Relaxed structures from a DFT study of B on O's site in HfZrO4 (P21)

They can include metastable forms and reference structures, such as a clean host or a free molecule. Learned potentials proposed many of the starting structures, and made any amorphous part.

A periodic cell (BHf16O63Zr16, charge +1), relaxed in r2SCAN:
96
Lattice="-0.0046 0 10.5321 10.0993 0 5.2652 -0.0023 10.1551 5.266" pbc="T T T"
O 1.846 0.486 2.334
Zr 1.083 2.573 2.479
O 2.875 3.178 3.344
B 0.774 0.475 3.452
O 5.292 1.291 3.874
O 0.17 6.299 3.863
O 0.162 3.696 4.066
O 7.889 0.753 4.521
O 2.832 5.818 4.567
O 3.093 0.588 4.711
Hf 3.87 2.536 5.109
Hf 6.189 0.056 5.426
Hf 1.147 5.042 5.426
Hf 1.339 -0.001 5.626
O 7.222 3.307 5.95
O 2.186 3.261 5.965
O 2.235 8.394 5.953
O 9.9 1.29 6.32
O 4.834 1.319 6.522
O 4.85 6.374 6.463
O 4.837 3.848 6.657
O 7.131 0.818 7.133
O 2.133 5.774 7.173
O 7.184 5.789 7.189
O 2.218 0.769 7.311
Zr 1.163 2.602 7.74
Zr 6.191 2.604 7.723
Zr 1.238 7.638 7.663
Zr 6.228 7.626 7.724
Zr 3.92 0.02 8.109
Zr 3.852 5.103 8.076
Zr 8.87 5.077 8.056
Zr 3.909 10.137 8.123
O 2.877 3.266 8.636
O 7.912 3.262 8.612
O 2.955 8.248 8.587
O 7.948 8.329 8.593
O 0.162 1.288 9.061
O 5.233 6.359 9.137
O 0.202 6.503 9.146
O 5.248 1.292 9.187
O 0.353 9.251 9.154
O 5.223 3.835 9.327
O 0.183 3.877 9.319
O 5.272 8.899 9.309
O 7.969 0.703 9.761
O 7.873 5.84 9.831
O 2.857 5.792 9.857
O 2.851 0.74 9.963
Hf 8.909 7.613 10.339
Hf 8.854 2.486 10.366
Hf 3.856 2.564 10.388
Hf 3.892 7.61 10.361
Hf 6.226 0.031 10.707
Hf 1.162 5.094 10.713
Hf 6.206 5.085 10.693
O 7.227 3.268 11.205
O 2.197 8.26 11.244
O 2.16 3.239 11.264
O 7.3 8.455 11.275
O 9.949 1.278 11.684
O 4.854 6.361 11.742
O 9.908 6.355 11.719
O 4.791 1.277 11.795
O 9.93 8.855 11.842
O 4.859 3.821 11.931
O 9.888 3.834 11.939
O 4.873 8.912 11.93
O 7.23 0.768 12.392
O 7.204 5.794 12.441
O 2.122 5.731 12.482
Zr 6.219 2.579 13.009
Zr 1.183 7.582 13.012
Zr 6.223 7.615 12.994
Zr 8.771 10.084 13.108
Zr 8.901 0.015 13.294
Zr 3.84 5.056 13.348
Zr 8.927 5.159 13.33
O 7.921 3.31 13.852
O 7.993 8.236 13.866
O 2.899 8.336 13.87
O 5.221 6.348 14.387
O 5.217 3.822 14.597
O 0.198 8.885 14.558
O 5.28 8.893 14.591
O 7.913 5.842 15.124
Hf 8.889 2.577 15.588
Hf 3.887 7.622 15.615
Hf 8.917 7.647 15.643
Hf 1.112 10.144 15.904
Hf 6.211 5.095 15.954
O 7.258 8.383 16.498
O 9.885 6.358 17
O 9.856 3.831 17.181
O 4.892 8.911 17.188
O 9.931 8.88 17.165

A periodic cell (BHf16O63Zr16, charge +3), relaxed in r2SCAN:
96
Lattice="-0.0046 0 10.5321 10.0993 0 5.2652 -0.0023 10.1551 5.266" pbc="T T T"
O 2.027 0.591 2.092
Zr 1.127 2.716 2.404
O 2.864 3.262 3.347
B 1.371 0.532 3.403
O 5.119 1.267 3.885
O 0.156 6.296 3.895
O 0.16 3.721 4.057
O 2.528 0.712 4.4
O 7.848 0.779 4.549
O 2.835 5.84 4.571
Hf 3.837 2.588 5.094
Hf 1.164 5.058 5.431
Hf 6.186 0.032 5.45
O 2.157 3.262 5.967
O 7.199 3.282 5.967
O 2.223 8.395 5.96
O 9.883 1.303 6.44
O 4.772 1.28 6.452
O 4.832 6.361 6.499
O 4.809 3.831 6.638
O 7.234 5.853 7.128
O 7.133 0.731 7.193
O 2.12 5.758 7.19
O 2.207 0.733 7.259
Zr 6.184 2.583 7.719
Zr 1.232 7.637 7.671
Zr 1.157 2.596 7.752
Zr 6.224 7.616 7.752
Zr 8.859 0.04 7.954
Zr 3.975 10.08 8.012
Zr 3.842 5.104 8.085
Zr 8.861 5.075 8.082
O 7.9 3.243 8.62
O 2.882 3.25 8.61
O 2.988 8.244 8.573
O 7.925 8.334 8.631
O 0.643 9.447 9.029
O 0.147 1.289 9.111
O 5.262 1.285 9.159
O 5.24 6.359 9.159
O 0.161 6.54 9.178
O 5.226 3.833 9.318
O 0.184 3.886 9.299
O 5.256 8.912 9.324
O 8.044 0.737 9.804
O 7.869 5.818 9.832
O 2.847 0.737 9.907
O 2.854 5.821 9.854
Hf 3.866 2.558 10.364
Hf 8.849 2.575 10.413
Hf 3.9 7.601 10.367
Hf 8.906 7.616 10.382
Hf 1.114 0.001 10.646
Hf 6.26 0.042 10.682
Hf 1.16 5.121 10.685
Hf 6.189 5.094 10.709
Hf 1.195 10.03 11.05
O 2.163 3.271 11.196
O 7.2 3.282 11.236
O 2.202 8.282 11.291
O 7.265 8.41 11.275
O 4.821 1.264 11.746
O 9.912 1.276 11.71
O 9.912 6.359 11.734
O 4.857 6.367 11.768
O 4.847 3.815 11.937
O 9.875 3.831 11.928
O 4.871 8.898 11.942
O 9.908 8.89 11.889
O 7.192 0.743 12.431
O 7.219 5.817 12.449
O 2.122 5.709 12.483
Zr 6.2 2.559 13.024
Zr 6.272 7.641 13.008
Zr 1.187 7.526 13.081
Zr 3.868 5.093 13.339
Zr 8.935 5.141 13.306
Zr 8.853 0.008 13.354
Zr 3.92 10.15 13.387
O 7.919 3.279 13.853
O 2.901 8.322 13.885
O 8.079 8.32 13.931
O 5.245 6.355 14.419
O 5.209 3.81 14.598
O 0.183 8.876 14.591
O 5.288 8.896 14.594
O 7.869 5.76 15.102
Hf 8.882 2.591 15.598
Hf 3.886 7.62 15.622
Hf 8.756 7.445 15.735
Hf 6.145 5.072 15.974
O 7.221 8.406 16.52
O 9.906 6.331 17.045
O 9.828 3.857 17.139
O 9.89 8.833 17.213
O 4.904 8.899 17.167

A periodic cell (BHf16O63Zr16, charge -2, atomic moments summing to 0.7 μB), relaxed in r2SCAN:
96
Lattice="-0.0046 0 10.5321 10.0993 0 5.2652 -0.0023 10.1551 5.266" pbc="T T T"
O 2.231 0.71 1.863
Zr 1.157 2.603 2.444
Zr 3.856 0.017 2.819
O 2.93 3.229 3.343
B 0.297 1.244 3.88
O 5.268 1.277 3.865
O 0.183 6.375 3.876
O 0.183 3.868 4.045
O 2.98 0.622 4.634
O 7.905 0.738 4.56
O 2.85 5.817 4.567
Hf 3.865 2.517 5.088
Hf 6.22 0.023 5.439
Hf 1.166 5.083 5.438
Hf 1.164 0.003 5.501
O 2.219 3.303 5.965
O 7.238 3.276 5.955
O 2.197 8.335 5.956
O 9.921 1.284 6.39
O 4.85 1.278 6.473
O 4.849 6.346 6.455
O 4.88 3.812 6.679
O 2.161 0.74 7.201
O 7.2 0.759 7.158
O 2.148 5.787 7.194
O 7.206 5.808 7.178
Zr 6.245 2.547 7.746
Zr 1.163 2.563 7.74
Zr 1.173 7.641 7.743
Zr 6.232 7.635 7.732
Zr 3.869 0.016 8.051
Zr 8.934 0.053 8.072
Zr 3.857 5.078 8.055
Zr 8.907 5.112 8.077
O 2.894 3.246 8.582
O 7.872 3.364 8.635
O 2.912 8.3 8.594
O 7.952 8.312 8.607
O 0.203 1.283 9.144
O 5.193 1.279 9.106
O 0.174 6.329 9.119
O 5.228 6.34 9.109
O 0.194 3.819 9.316
O 5.214 3.816 9.349
O 0.218 8.826 9.336
O 5.282 8.876 9.326
O 2.856 0.729 9.809
O 7.754 0.81 9.796
O 2.846 5.817 9.828
O 7.888 5.863 9.846
Hf 8.961 2.466 10.313
Hf 3.888 7.615 10.348
Hf 3.864 2.536 10.355
Hf 8.936 7.65 10.369
Hf 1.182 0.016 10.706
Hf 6.195 0.003 10.708
Hf 1.166 5.088 10.691
Hf 6.238 5.053 10.698
O 2.194 3.297 11.148
O 7.231 3.28 11.246
O 2.212 8.27 11.249
O 7.261 8.378 11.245
O 4.86 1.284 11.721
O 4.857 6.344 11.717
O 9.892 6.36 11.734
O 9.838 1.282 11.86
O 4.854 3.809 11.941
O 9.941 3.828 11.929
O 4.872 8.89 11.928
O 9.937 8.895 11.921
O 7.181 0.681 12.467
O 2.133 5.735 12.476
O 7.197 5.783 12.463
Zr 6.241 2.546 12.981
Zr 1.182 7.618 12.996
Zr 6.239 7.627 12.998
Zr 8.916 0.028 13.349
Zr 3.864 5.066 13.336
Zr 8.913 5.079 13.315
O 7.951 3.238 13.864
O 2.893 8.318 13.87
O 7.925 8.294 13.898
O 5.231 6.348 14.389
O 5.249 3.813 14.603
O 0.2 8.906 14.587
O 5.235 8.893 14.592
O 7.902 5.795 15.101
Hf 8.929 2.555 15.632
Hf 3.869 7.618 15.628
Hf 8.921 7.617 15.619
Hf 6.218 5.072 15.969
O 7.245 8.364 16.497
O 9.908 6.368 16.998
O 9.847 3.848 17.159
O 4.844 8.876 17.201
O 9.91 8.887 17.206

A periodic cell (BHf16O63Zr16, atomic moments summing to 0.7 μB), relaxed in r2SCAN:
96
Lattice="-0.0046 0 10.5321 10.0993 0 5.2652 -0.0023 10.1551 5.266" pbc="T T T"
O 2.169 0.648 1.907
Zr 1.116 2.454 2.485
Zr 3.872 0.015 2.805
O 2.884 3.201 3.349
B 0.28 0.758 3.836
O 5.264 1.287 3.863
O 0.18 6.303 3.866
O 0.172 3.714 4.068
O 7.887 0.768 4.549
O 2.991 0.636 4.649
O 2.847 5.798 4.571
Hf 3.863 2.546 5.093
Hf 6.168 0.049 5.399
Hf 1.146 5.037 5.422
Hf 1.318 0.034 5.677
O 2.223 8.339 5.916
O 2.185 3.26 5.976
O 7.229 3.298 5.961
O 9.881 1.257 6.363
O 4.81 1.305 6.488
O 4.857 6.363 6.458
O 4.842 3.842 6.661
O 7.085 0.797 7.136
O 2.135 5.785 7.177
O 7.192 5.779 7.2
O 2.213 0.79 7.315
Zr 6.189 2.603 7.732
Zr 1.241 7.64 7.654
Zr 6.224 7.627 7.736
Zr 1.152 2.622 7.769
Zr 3.928 0.022 8.093
Zr 3.851 5.095 8.075
Zr 8.887 5.054 8.065
O 2.88 3.278 8.633
O 7.893 3.273 8.624
O 2.909 8.294 8.597
O 7.947 8.324 8.604
O 0.198 1.312 9.141
O 5.224 6.348 9.124
O 0.197 6.554 9.145
O 5.244 1.292 9.154
O 0.224 9.423 9.232
O 5.215 3.826 9.335
O 0.188 3.91 9.327
O 5.269 8.878 9.315
O 7.864 0.681 9.779
O 2.845 5.811 9.846
O 7.881 5.845 9.837
O 2.893 0.73 9.861
Hf 8.925 2.411 10.323
Hf 8.927 7.62 10.339
Hf 3.856 2.55 10.386
Hf 3.887 7.61 10.354
Hf 1.187 0.015 10.669
Hf 6.207 0.022 10.714
Hf 6.235 5.048 10.694
Hf 1.18 5.087 10.743
O 7.242 3.233 11.212
O 2.171 3.265 11.238
O 2.19 8.283 11.239
O 7.32 8.464 11.282
O 4.87 6.351 11.722
O 9.904 6.355 11.718
O 4.848 1.287 11.755
O 9.897 1.289 11.838
O 4.87 3.811 11.94
O 9.909 3.847 11.949
O 4.875 8.896 11.911
O 9.956 8.862 11.864
O 7.213 0.707 12.44
O 7.207 5.775 12.45
O 2.144 5.759 12.481
Zr 6.256 2.561 12.994
Zr 1.183 7.592 13.02
Zr 6.221 7.601 12.98
Zr 8.733 10.084 13.078
Zr 3.849 5.043 13.344
Zr 8.938 5.165 13.331
Zr 8.915 0.033 13.351
O 7.949 3.299 13.868
O 7.988 8.226 13.857
O 2.911 8.323 13.852
O 5.231 6.34 14.383
O 5.237 3.817 14.601
O 0.205 8.89 14.568
O 5.281 8.886 14.577
O 7.923 5.838 15.13
Hf 8.915 2.59 15.618
Hf 3.892 7.608 15.606
Hf 8.907 7.66 15.656
Hf 6.222 5.088 15.961
O 7.233 8.348 16.497
O 9.887 6.355 17.005
O 9.869 3.803 17.19
O 4.859 8.892 17.19
O 9.929 8.886 17.189

A periodic cell (BHf16O63Zr16, charge +2, atomic moments summing to 0.7 μB), relaxed in r2SCAN:
96
Lattice="-0.0046 0 10.5321 10.0993 0 5.2652 -0.0023 10.1551 5.266" pbc="T T T"
O 1.895 0.514 2.255
Zr 1.103 2.643 2.441
B 0.896 0.435 3.32
O 2.862 3.204 3.344
O 5.266 1.289 3.884
O 0.167 6.296 3.874
O 0.161 3.691 4.067
O 7.882 0.76 4.529
O 2.833 5.821 4.575
O 2.993 0.627 4.664
Hf 3.855 2.543 5.109
Hf 6.19 0.06 5.434
Hf 1.153 5.044 5.43
O 2.17 3.248 5.966
O 7.213 3.303 5.963
O 2.222 8.387 5.95
O 9.896 1.303 6.356
O 4.814 1.313 6.514
O 4.838 6.376 6.483
O 4.827 3.85 6.659
O 7.124 0.809 7.152
O 2.122 5.748 7.185
O 7.194 5.817 7.179
O 2.196 0.738 7.313
Zr 1.159 2.604 7.748
Zr 6.179 2.609 7.729
Zr 1.242 7.623 7.659
Zr 6.216 7.628 7.741
Zr 3.92 0.015 8.117
Zr 3.847 5.107 8.086
Zr 8.858 5.082 8.071
Zr 3.934 10.13 8.11
O 2.877 3.258 8.633
O 7.904 3.263 8.622
O 2.979 8.241 8.573
O 7.938 8.338 8.609
O 0.15 1.288 9.066
O 0.499 9.286 9.075
O 5.252 1.294 9.19
O 5.234 6.363 9.154
O 0.182 6.516 9.162
O 5.22 3.84 9.33
O 0.181 3.882 9.315
O 5.27 8.909 9.324
O 7.998 0.714 9.759
O 7.869 5.842 9.839
O 2.851 5.81 9.86
O 2.849 0.739 9.957
Hf 8.829 2.527 10.394
Hf 3.858 2.563 10.385
Hf 3.888 7.616 10.364
Hf 8.912 7.617 10.354
Hf 6.23 0.042 10.711
Hf 1.158 5.109 10.703
Hf 6.193 5.098 10.703
Hf 1.318 10.14 10.922
O 2.156 3.254 11.248
O 7.205 3.285 11.221
O 2.2 8.289 11.261
O 7.315 8.476 11.309
O 9.954 1.285 11.66
O 9.91 6.356 11.724
O 4.795 1.282 11.797
O 4.852 6.374 11.757
O 4.845 3.829 11.936
O 9.872 3.832 11.936
O 4.877 8.913 11.935
O 9.928 8.867 11.852
O 7.233 0.782 12.393
O 7.206 5.812 12.45
O 2.122 5.734 12.481
Zr 6.207 2.587 13.02
Zr 1.182 7.577 13.029
Zr 6.225 7.62 13.002
Zr 8.745 10.079 13.131
Zr 8.889 0.012 13.298
Zr 8.928 5.156 13.323
Zr 3.845 5.077 13.351
O 7.916 3.31 13.856
O 2.905 8.329 13.873
O 8.021 8.258 13.898
O 5.226 6.354 14.406
O 5.207 3.821 14.6
O 0.193 8.882 14.558
O 5.286 8.899 14.594
O 7.894 5.818 15.133
Hf 8.88 2.582 15.59
Hf 3.884 7.626 15.623
Hf 8.846 7.561 15.694
Hf 1.106 10.147 15.896
Hf 6.179 5.085 15.968
O 7.238 8.399 16.516
O 9.889 6.347 17.026
O 9.849 3.845 17.174
O 4.892 8.919 17.188
O 9.928 8.876 17.154

A periodic cell (BHf16O63Zr16, charge +5), relaxed in r2SCAN:
96
Lattice="-0.0046 0 10.5321 10.0993 0 5.2652 -0.0023 10.1551 5.266" pbc="T T T"
O 2.265 0.79 1.775
Zr 1.359 2.542 2.284
O 2.926 3.353 3.331
O 4.968 1.238 3.784
O 0.139 6.065 3.905
O 0.388 3.119 4.218
O 2.109 1.296 4.402
O 2.789 5.84 4.58
Hf 3.963 2.612 5.027
B 1.231 2.258 5.088
Hf 6.14 0.019 5.393
Hf 1.139 5.078 5.507
O 0.276 1.445 5.892
O 2.103 3.143 5.899
O 7.325 3.415 6.059
O 2.365 8.453 6.188
O 9.938 1.197 6.428
O 4.792 1.272 6.373
O 4.859 6.352 6.487
O 4.818 3.811 6.605
O 7.185 0.889 7.015
O 2.202 0.613 7.127
O 2.167 5.804 7.148
O 7.199 5.855 7.161
Zr 6.211 2.59 7.7
Zr 1.2 7.614 7.807
Zr 6.212 7.59 7.757
Zr 1.192 2.451 7.856
Zr 3.88 10.071 7.861
Zr 8.796 5.027 7.99
Zr 3.856 5.071 8.062
O 2.883 3.252 8.565
O 7.916 3.289 8.734
O 7.842 8.353 8.766
O 0.068 1.139 9.014
O 2.646 8.748 8.976
O 5.253 1.26 9.059
O 5.182 6.347 9.133
O 0.164 6.378 9.164
O 5.229 3.817 9.314
O 5.207 8.864 9.279
O 0.049 9.015 9.297
O 0.18 3.751 9.413
O 7.977 0.719 9.576
O 2.774 5.923 9.741
O 2.79 0.812 9.757
O 7.809 5.871 9.787
Hf 3.932 2.511 10.337
Hf 8.881 7.514 10.432
Hf 3.906 7.571 10.366
Hf 8.63 2.401 10.481
Hf 1.136 5.111 10.708
Hf 6.184 5.096 10.709
Hf 1.369 9.763 10.689
O 2.271 3.347 11.186
O 7.22 3.449 11.342
O 2.266 8.139 11.418
O 7.454 8.639 11.444
O 5.036 1.229 11.648
O 4.832 6.336 11.739
O 9.92 6.322 11.777
O 4.86 3.777 11.947
O 10.022 8.791 11.942
O 4.885 8.87 11.903
O 9.944 3.769 12.036
O 7.642 1.053 12.111
O 7.254 5.921 12.394
O 2.122 5.722 12.467
Zr 6.254 2.554 13.013
Zr 6.152 7.574 13.025
Zr 8.635 9.872 13.021
Zr 1.173 7.496 13.122
Zr 3.841 5.084 13.306
Zr 3.849 10.139 13.333
Zr 8.894 5.077 13.354
O 7.896 3.341 13.938
O 7.788 8.302 13.998
O 2.822 8.36 13.993
O 5.194 6.331 14.404
O 5.314 3.793 14.583
O 5.227 8.873 14.612
O 0.152 8.715 14.666
O 7.672 0.866 14.898
O 7.873 5.892 15.106
Hf 8.867 2.51 15.633
Hf 3.86 7.583 15.638
Hf 8.91 7.641 15.663
Hf 6.227 5.108 15.94
Hf 1.187 10.076 15.927
Hf 6.309 10.123 15.853
O 7.388 8.538 16.683
O 9.862 6.372 17.033
O 4.948 8.874 17.174
O 10.016 8.945 17.238
O 9.966 3.79 17.274
Zr 8.789 9.991 18.609

A periodic cell (BHf16O63Zr16, charge +4, atomic moments summing to 0.6 μB), relaxed in r2SCAN:
96
Lattice="-0.0046 0 10.5321 10.0993 0 5.2652 -0.0023 10.1551 5.266" pbc="T T T"
O 2.221 0.729 1.812
Zr 1.293 2.473 2.352
O 2.928 3.35 3.321
O 4.98 1.243 3.788
O 0.153 6.08 3.893
O 0.433 3.225 4.284
O 2.126 1.329 4.423
O 2.798 5.836 4.58
Hf 3.975 2.617 5.02
B 1.255 2.295 5.12
Hf 1.14 5.089 5.501
O 0.287 1.471 5.896
O 2.134 3.155 5.933
O 7.306 3.389 6.029
O 2.34 8.417 6.175
O 9.938 1.19 6.298
O 4.813 1.281 6.379
O 4.856 6.354 6.481
O 4.819 3.816 6.601
O 2.216 0.63 7.127
O 7.201 0.834 7.06
O 2.17 5.805 7.162
O 7.188 5.837 7.157
Zr 6.208 2.572 7.687
Zr 6.205 7.588 7.747
Zr 1.176 7.623 7.804
Zr 1.194 2.464 7.863
Zr 3.877 10.08 7.881
Zr 8.807 5.046 7.984
Zr 3.856 5.077 8.065
O 2.885 3.269 8.58
O 7.938 3.269 8.692
O 7.872 8.301 8.7
O 0.058 1.14 8.951
O 2.654 8.743 8.981
O 5.243 1.262 9.07
O 5.189 6.349 9.132
O 0.169 6.356 9.159
O 5.241 3.817 9.304
O 5.207 8.866 9.278
O 0.092 8.969 9.335
O 0.178 3.745 9.421
O 7.93 0.713 9.674
O 2.78 0.828 9.764
O 7.835 5.828 9.791
O 2.787 5.908 9.767
Hf 3.908 2.536 10.342
Hf 8.658 2.411 10.426
Hf 8.856 7.52 10.439
Hf 3.914 7.57 10.382
Hf 1.145 5.085 10.73
Hf 6.192 5.096 10.708
Hf 1.38 9.779 10.691
Hf 6.159 10.142 10.683
O 2.247 3.314 11.208
O 7.218 3.413 11.302
O 7.31 8.488 11.302
O 2.274 8.159 11.427
O 4.979 1.238 11.659
O 4.848 6.342 11.739
O 9.921 6.331 11.769
O 4.864 3.789 11.933
O 4.859 8.878 11.926
O 9.986 8.81 11.964
O 9.964 3.784 12.055
O 7.562 1.008 12.17
O 7.255 5.883 12.404
O 2.129 5.745 12.468
Zr 6.246 2.555 12.994
Zr 6.222 7.612 13.021
Zr 1.158 7.51 13.113
Zr 8.841 10.113 13.138
Zr 3.845 5.087 13.3
Zr 8.904 5.075 13.348
Zr 3.853 10.141 13.337
O 7.895 3.327 13.91
O 7.863 8.357 13.925
O 2.791 8.389 14.016
O 5.197 6.34 14.395
O 5.317 3.801 14.571
O 5.225 8.869 14.613
O 0.136 8.718 14.671
O 7.688 0.832 14.926
O 7.858 5.903 15.09
Hf 8.859 2.502 15.602
Hf 3.86 7.577 15.626
Hf 8.891 7.644 15.626
Hf 6.218 5.113 15.932
Hf 1.196 10.049 15.904
Hf 6.264 10.131 15.874
O 7.355 8.509 16.641
O 9.858 6.375 17.023
O 4.924 8.874 17.179
O 10.016 8.964 17.236
O 9.958 3.782 17.299
Zr 8.777 9.987 18.602

A periodic cell (BHf16O63Zr16, charge -3), relaxed in r2SCAN:
96
Lattice="-0.0046 0 10.5321 10.0993 0 5.2652 -0.0023 10.1551 5.266" pbc="T T T"
O 2.172 0.601 1.924
Zr 1.127 2.57 2.48
Zr 3.875 0.008 2.81
O 3.029 3.156 3.292
O 0.158 1.127 3.849
O 5.269 1.261 3.87
O 0.189 6.492 3.898
B 0.272 3.784 3.988
O 2.851 0.738 4.577
O 7.904 0.734 4.564
O 2.87 5.813 4.554
Hf 3.88 2.552 5.077
Hf 1.155 0.007 5.417
Hf 6.218 0.014 5.435
Hf 1.125 5.107 5.404
O 7.221 3.241 5.949
O 2.181 8.317 5.938
O 2.301 3.313 6.043
O 4.819 6.348 6.447
O 4.824 1.26 6.464
O 9.88 1.264 6.465
O 4.884 3.821 6.677
O 2.149 0.692 7.196
O 7.184 0.711 7.189
O 2.144 5.811 7.244
O 7.163 5.8 7.163
Zr 1.198 2.574 7.715
Zr 6.212 2.554 7.736
Zr 1.179 7.623 7.736
Zr 6.268 7.574 7.736
Zr 3.842 5.082 8.05
Zr 3.858 0.02 8.064
Zr 9.042 5.005 8.138
O 2.901 3.237 8.635
O 2.889 8.322 8.607
O 7.93 8.396 8.597
O 7.779 3.292 8.67
O 0.189 1.313 9.14
O 5.218 1.277 9.14
O 0.176 6.341 9.127
O 5.185 6.353 9.097
O 0.232 3.828 9.293
O 0.187 8.832 9.345
O 5.202 3.829 9.355
O 5.232 8.882 9.36
O 7.866 0.677 9.8
O 2.843 0.751 9.842
O 2.837 5.83 9.832
O 7.827 5.956 9.805
Hf 8.968 2.555 10.309
Hf 8.922 7.658 10.34
Hf 3.868 2.565 10.385
Hf 3.864 7.606 10.363
Hf 1.171 0.015 10.723
Hf 1.159 5.087 10.703
Hf 6.253 5.076 10.681
O 2.222 3.348 11.246
O 2.198 8.383 11.215
O 7.248 8.391 11.249
O 7.267 3.336 11.268
O 4.851 1.28 11.741
O 9.927 1.284 11.739
O 4.877 6.351 11.704
O 9.838 6.375 11.751
O 4.877 3.818 11.929
O 4.853 8.884 11.949
O 9.924 8.889 11.929
O 9.942 3.818 11.994
O 7.211 0.732 12.436
O 2.204 5.873 12.427
O 7.191 5.785 12.468
Zr 6.238 2.573 12.989
Zr 6.217 7.611 12.992
Zr 1.172 7.655 12.993
Zr 8.928 0.06 13.328
Zr 3.829 5.049 13.335
Zr 8.928 5.088 13.305
Zr 8.888 10.13 13.327
O 7.955 3.238 13.875
O 2.888 8.345 13.872
O 7.942 8.27 13.864
O 5.226 6.345 14.381
O 5.282 3.816 14.597
O 5.242 8.89 14.6
O 0.182 8.967 14.588
O 7.913 5.791 15.105
Hf 8.938 2.569 15.615
Hf 3.865 7.602 15.617
Hf 8.921 7.592 15.638
Hf 6.237 5.078 15.992
Hf 6.215 10.153 15.976
O 7.24 8.349 16.482
O 9.837 3.823 17.043
O 9.951 6.382 16.997
O 4.87 8.879 17.216
O 9.895 8.907 17.196

A periodic cell (BHf16O63Zr16, charge -1), relaxed in r2SCAN:
96
Lattice="-0.0046 0 10.5321 10.0993 0 5.2652 -0.0023 10.1551 5.266" pbc="T T T"
O 2.158 0.655 1.942
Zr 1.134 2.571 2.423
Zr 3.864 0.001 2.802
O 2.863 3.226 3.353
O 0.186 6.438 3.835
O 0.234 1.165 3.902
O 5.255 1.271 3.868
O 2.774 5.789 4.527
O 2.915 0.697 4.603
O 7.906 0.744 4.567
Hf 3.869 2.53 5.109
Hf 0.956 4.898 5.295
Hf 6.236 0.014 5.448
O 2.194 8.351 5.944
O 2.18 3.231 5.957
O 7.265 3.284 6.001
O 4.798 6.349 6.431
O 4.918 1.32 6.507
O 9.906 1.274 6.469
O 4.881 3.804 6.665
O 2.216 0.695 7.194
O 7.239 0.733 7.203
O 2.112 5.751 7.156
O 7.085 5.77 7.175
Zr 6.332 2.565 7.733
Zr 1.192 7.567 7.694
Zr 6.227 7.602 7.747
Zr 1.235 2.534 7.767
Zr 3.829 5.095 8.007
Zr 8.953 5.259 7.97
Zr 3.905 0.033 8.083
Zr 8.965 0.007 8.088
O 2.954 3.242 8.605
O 2.882 8.31 8.582
O 7.936 8.367 8.585
O 8.358 3.172 8.65
O 0.151 6.332 9.091
O 5.156 6.361 9.095
O 0.2 1.285 9.164
O 5.277 1.282 9.155
B 9.734 3.68 9.19
O 0.224 3.807 9.298
O 5.339 3.816 9.304
O 0.202 8.841 9.334
O 5.247 8.891 9.348
O 7.884 0.643 9.836
O 2.868 0.763 9.847
O 2.833 5.821 9.796
O 7.777 5.975 9.753
Hf 3.866 7.621 10.341
Hf 3.915 2.57 10.364
Hf 8.917 7.639 10.358
Hf 8.822 2.373 10.636
Hf 1.192 0.008 10.719
Hf 1.164 5.087 10.663
Hf 6.209 5.139 10.68
Hf 1.196 10.138 10.684
O 2.216 3.301 11.211
O 2.201 8.347 11.209
O 7.246 8.388 11.242
O 7.2 3.358 11.256
O 9.829 6.293 11.684
O 4.837 6.38 11.712
O 9.99 1.207 11.825
O 4.857 1.282 11.754
O 4.827 3.827 11.922
O 4.869 8.919 11.944
O 9.923 8.866 11.935
O 9.917 3.738 12.041
O 7.285 0.822 12.395
O 2.135 5.802 12.422
O 7.182 5.804 12.45
Zr 6.187 2.583 13.012
Zr 6.216 7.629 12.999
Zr 1.192 7.662 12.983
Zr 3.792 5.077 13.34
Zr 8.899 5.085 13.313
Zr 8.935 0.015 13.358
O 7.913 3.258 13.898
O 2.894 8.345 13.856
O 7.932 8.312 13.858
O 5.194 6.333 14.374
O 5.217 3.803 14.598
O 0.191 8.927 14.601
O 5.23 8.874 14.612
O 7.879 5.817 15.101
Hf 8.951 2.568 15.614
Hf 3.815 7.568 15.599
Hf 8.908 7.634 15.6
Hf 6.188 5.087 15.958
Hf 6.192 10.127 15.986
O 7.239 8.351 16.508
O 9.934 6.41 16.941
O 9.882 3.861 17.062
O 4.87 8.885 17.221
O 9.911 8.895 17.198
